Relaxed structures: Fm-3m BaO(100) on I4/mmm Sr4As2O(001)

8 cells of BaO(100) on 5 of Sr4As2O(001), with [010] along [2-10]; the film is strained by −1.9% and −1.9% in the plane and +1.6% along its normal. The learned potential PET-MAD placed the film on the substrate, for up to three pairs of terminations. DFT then relaxed up to 6 Å on each side of the interface, with the rest of the substrate held and the rest of the film rigid, and the same atoms of each slab alone.

The interface (30 As, 56 Ba, 71 O and 60 Sr atoms), relaxed in r2SCAN+rVV10:
217
Lattice="4.8388 9.6777 0 -9.6777 4.8388 0 0 0 56" pbc="T T F"
Sr 0.001 0.007 7.242
Sr -4.838 4.846 7.242
Sr 0.001 4.846 7.242
Sr -4.838 9.684 7.242
Sr 0.001 9.684 7.242
As -2.423 2.415 7.775
As -7.262 7.254 7.775
As -2.423 7.254 7.775
As 2.415 7.254 7.775
As -2.423 12.093 7.775
O -4.839 4.838 9.845
O 0 4.838 9.845
O -4.839 9.676 9.845
O 0 9.676 9.845
O 4.839 9.676 9.845
Sr -4.842 2.42 9.974
Sr -0.003 2.42 9.974
Sr -7.26 4.838 9.972
Sr -2.421 4.838 9.972
Sr 2.418 4.838 9.972
Sr -4.842 7.259 9.974
Sr -0.003 7.259 9.974
Sr -2.421 9.677 9.972
Sr 2.418 9.677 9.972
Sr -4.841 12.098 9.974
As -2.419 2.419 12.23
As -7.258 7.258 12.23
As -2.419 7.258 12.23
As 2.419 7.258 12.23
As -2.419 12.097 12.23
Sr 0 0 12.84
Sr -4.839 4.839 12.84
Sr 0 4.839 12.84
Sr -4.839 9.678 12.84
Sr 0 9.678 12.84
Sr -2.419 2.419 15.342
Sr -7.258 7.258 15.342
Sr -2.419 7.258 15.342
Sr 2.419 7.258 15.342
Sr -2.419 12.097 15.342
As 0 0 15.952
As -4.839 4.839 15.952
As 0 4.839 15.952
As -4.839 9.678 15.952
As 0 9.678 15.952
Sr -4.839 2.419 18.167
O -2.419 2.419 18.167
Sr 0 2.419 18.167
Sr -7.258 4.839 18.167
Sr -2.419 4.839 18.167
Sr 2.419 4.839 18.167
O -7.258 7.258 18.167
Sr -4.839 7.258 18.167
O -2.419 7.258 18.167
Sr 0 7.258 18.167
O 2.419 7.258 18.167
Sr -2.419 9.678 18.167
Sr 2.419 9.678 18.167
Sr -4.839 12.097 18.167
O -2.419 12.097 18.167
As 0 0 20.381
As -4.839 4.839 20.381
As 0 4.839 20.381
As -4.839 9.678 20.381
As 0 9.678 20.381
Sr -2.419 2.419 20.991
Sr -7.258 7.258 20.991
Sr -2.419 7.258 20.991
Sr 2.419 7.258 20.991
Sr -2.419 12.097 20.991
Sr 0 0 23.493
Sr -4.839 4.839 23.493
Sr 0 4.839 23.493
Sr -4.839 9.678 23.493
Sr 0 9.678 23.493
As -2.419 2.419 24.103
As -7.258 7.258 24.103
As -2.419 7.258 24.103
As 2.419 7.258 24.103
As -2.419 12.097 24.103
O 0.006 0.019 26.151
Sr -0.001 2.433 26.227
O -0.037 4.833 26.22
Sr -2.458 4.856 26.236
O 0.017 9.642 26.197
Sr 2.435 9.665 26.206
Sr -4.822 12.137 26.238
Sr -0.029 12.054 26.218
O -4.859 4.804 26.327
Sr 0.017 7.228 26.341
Sr 2.38 4.822 26.429
Sr -7.267 4.861 26.359
Sr -2.385 9.62 26.362
O -4.835 9.692 26.55
Sr -4.863 7.223 26.57
As -2.468 2.346 28.408
As 2.524 7.332 28.53
As -7.391 7.267 28.64
As -2.425 12.073 28.551
As -2.355 7.24 28.664
Sr -4.766 10.027 28.947
Sr -0.09 0.289 29.157
Sr -4.903 4.245 29.189
Sr -0.512 4.684 29.219
Sr 0.372 9.512 29.152
O -0.207 0.639 31.586
O -4.878 3.582 31.584
O -1.144 4.479 31.607
O 0.757 9.464 31.57
Ba -2.625 2.112 31.747
Ba 3.323 7.889 31.83
Ba -1.698 10.58 31.844
Ba 1.187 3.152 31.903
Ba -7.4 4.444 31.892
Ba -3.696 5.927 31.949
Ba -0.219 6.97 31.951
Ba -5.165 9.155 32.234
O -4.118 11.524 32.185
O 2.116 5.575 32.3
O -6.165 6.665 32.383
O -2.634 8.294 32.391
Ba -0.245 0.778 34.64
O -2.636 2.052 34.615
O -7.516 4.38 34.644
O 0.958 3.145 34.738
Ba -5.032 3.297 34.654
Ba -1.373 4.442 34.685
O -3.72 5.639 34.722
O -0.233 6.907 34.682
O 3.314 8.14 34.742
Ba 0.949 9.348 34.659
O -1.391 10.64 34.705
Ba 2.151 5.672 34.825
O -5.122 9.239 34.789
Ba -3.895 11.712 34.767
Ba -6.284 6.791 34.873
Ba -2.611 8.128 34.872
O -0.228 0.828 37.562
Ba -2.647 2.037 37.562
O -5.067 3.247 37.562
Ba 0.982 3.247 37.562
Ba -7.486 4.457 37.562
O -1.438 4.457 37.562
Ba -3.857 5.667 37.562
O 2.192 5.667 37.562
O -6.277 6.876 37.562
Ba -0.228 6.876 37.562
O -2.647 8.086 37.562
Ba 3.401 8.086 37.562
Ba -5.067 9.296 37.562
O 0.982 9.296 37.562
Ba -1.438 10.505 37.562
O -3.857 11.715 37.562
Ba -0.228 0.828 40.365
O -2.647 2.037 40.365
Ba -5.067 3.247 40.365
O 0.982 3.247 40.365
O -7.486 4.457 40.365
Ba -1.438 4.457 40.365
O -3.857 5.667 40.365
Ba 2.192 5.667 40.365
Ba -6.277 6.876 40.365
O -0.228 6.876 40.365
Ba -2.647 8.086 40.365
O 3.401 8.086 40.365
O -5.067 9.296 40.365
Ba 0.982 9.296 40.365
O -1.438 10.505 40.365
Ba -3.857 11.715 40.365
O -0.228 0.828 43.167
Ba -2.647 2.037 43.167
O -5.067 3.247 43.167
Ba 0.982 3.247 43.167
Ba -7.486 4.457 43.167
O -1.438 4.457 43.167
Ba -3.857 5.667 43.167
O 2.192 5.667 43.167
O -6.277 6.876 43.167
Ba -0.228 6.876 43.167
O -2.647 8.086 43.167
Ba 3.401 8.086 43.167
Ba -5.067 9.296 43.167
O 0.982 9.296 43.167
Ba -1.438 10.505 43.167
O -3.857 11.715 43.167
Ba -0.227 0.831 45.982
O -2.653 2.041 46.046
Ba -5.065 3.25 45.982
O 0.976 3.251 46.046
O -7.492 4.461 46.046
Ba -1.436 4.46 45.982
O -3.863 5.67 46.046
Ba 2.193 5.67 45.982
Ba -6.275 6.88 45.982
O -0.234 6.88 46.046
Ba -2.646 8.089 45.982
O 3.395 8.09 46.046
O -5.073 9.3 46.046
Ba 0.983 9.299 45.982
O -1.444 10.509 46.046
Ba -3.856 11.718 45.982
O -0.23 0.819 48.601
O -5.069 3.239 48.601
O -1.44 4.449 48.601
O 2.189 5.658 48.601
O -6.279 6.868 48.601
O -2.65 8.078 48.601
O 0.979 9.287 48.601
O -3.86 11.707 48.601
Ba -2.647 2.035 48.762
Ba 0.982 3.245 48.762
Ba -7.486 4.455 48.762
Ba -3.857 5.664 48.762
Ba -0.228 6.874 48.762
Ba 3.401 8.084 48.762
Ba -5.066 9.293 48.762
Ba -1.437 10.503 48.762

The strained slab of Fm-3m BaO(100) alone (56 Ba and 56 O atoms), relaxed in r2SCAN+rVV10:
112
Lattice="4.8388 9.6777 0 -9.6777 4.8388 0 0 0 30.24" pbc="T T F"
Ba -2.701 1.943 6.735
Ba 0.927 3.155 6.735
Ba -7.544 4.362 6.734
Ba -3.914 5.571 6.735
Ba -0.286 6.783 6.736
Ba 3.344 7.99 6.735
Ba -5.121 9.201 6.734
Ba -1.492 10.412 6.736
O -0.285 0.728 6.889
O -5.124 3.148 6.889
O -1.494 4.358 6.889
O 2.136 5.567 6.889
O -6.332 6.777 6.889
O -2.704 7.986 6.89
O 0.925 9.198 6.89
O -3.914 11.617 6.889
O -2.704 1.944 9.417
O 0.925 3.153 9.416
O -7.543 4.363 9.416
O -3.914 5.572 9.417
O -0.285 6.782 9.416
O 3.345 7.991 9.417
O -5.123 9.201 9.417
O -1.494 10.411 9.417
Ba -0.283 0.733 9.509
Ba -5.122 3.152 9.51
Ba -1.493 4.363 9.51
Ba 2.136 5.572 9.509
Ba -6.332 6.781 9.509
Ba -2.704 7.992 9.511
Ba 0.927 9.201 9.51
Ba -3.913 11.621 9.509
O -0.282 0.733 12.324
Ba -2.702 1.943 12.324
O -5.121 3.152 12.324
Ba 0.927 3.152 12.324
Ba -7.54 4.362 12.324
O -1.492 4.362 12.324
Ba -3.911 5.572 12.324
O 2.137 5.572 12.324
O -6.331 6.782 12.324
Ba -0.282 6.782 12.324
O -2.702 7.991 12.324
Ba 3.347 7.991 12.324
Ba -5.121 9.201 12.324
O 0.927 9.201 12.324
Ba -1.492 10.411 12.324
O -3.911 11.62 12.324
Ba -0.282 0.733 15.126
O -2.702 1.943 15.126
Ba -5.121 3.152 15.126
O 0.927 3.152 15.126
O -7.54 4.362 15.126
Ba -1.492 4.362 15.126
O -3.911 5.572 15.126
Ba 2.137 5.572 15.126
Ba -6.331 6.782 15.126
O -0.282 6.782 15.126
Ba -2.702 7.991 15.126
O 3.347 7.991 15.126
O -5.121 9.201 15.126
Ba 0.927 9.201 15.126
O -1.492 10.411 15.126
Ba -3.911 11.62 15.126
O -0.282 0.733 17.928
Ba -2.702 1.943 17.928
O -5.121 3.152 17.928
Ba 0.927 3.152 17.928
Ba -7.54 4.362 17.928
O -1.492 4.362 17.928
Ba -3.911 5.572 17.928
O 2.137 5.572 17.928
O -6.331 6.782 17.928
Ba -0.282 6.782 17.928
O -2.702 7.991 17.928
Ba 3.347 7.991 17.928
Ba -5.121 9.201 17.928
O 0.927 9.201 17.928
Ba -1.492 10.411 17.928
O -3.911 11.62 17.928
Ba -0.281 0.736 20.743
Ba -5.12 3.156 20.743
Ba -1.491 4.365 20.743
Ba 2.139 5.575 20.743
Ba -6.329 6.785 20.743
Ba -2.7 7.995 20.743
Ba 0.929 9.204 20.743
Ba -3.91 11.624 20.743
O -2.708 1.946 20.807
O 0.921 3.156 20.807
O -7.546 4.366 20.807
O -3.917 5.576 20.807
O -0.288 6.785 20.807
O 3.341 7.995 20.807
O -5.127 9.205 20.807
O -1.498 10.415 20.807
O -0.285 0.725 23.362
O -5.123 3.144 23.362
O -1.494 4.354 23.362
O 2.135 5.564 23.362
O -6.333 6.773 23.362
O -2.704 7.983 23.362
O 0.925 9.193 23.362
O -3.914 11.612 23.362
Ba -2.701 1.941 23.523
Ba 0.928 3.15 23.523
Ba -7.54 4.36 23.523
Ba -3.911 5.57 23.523
Ba -0.282 6.779 23.523
Ba 3.347 7.989 23.523
Ba -5.121 9.199 23.523
Ba -1.492 10.409 23.523
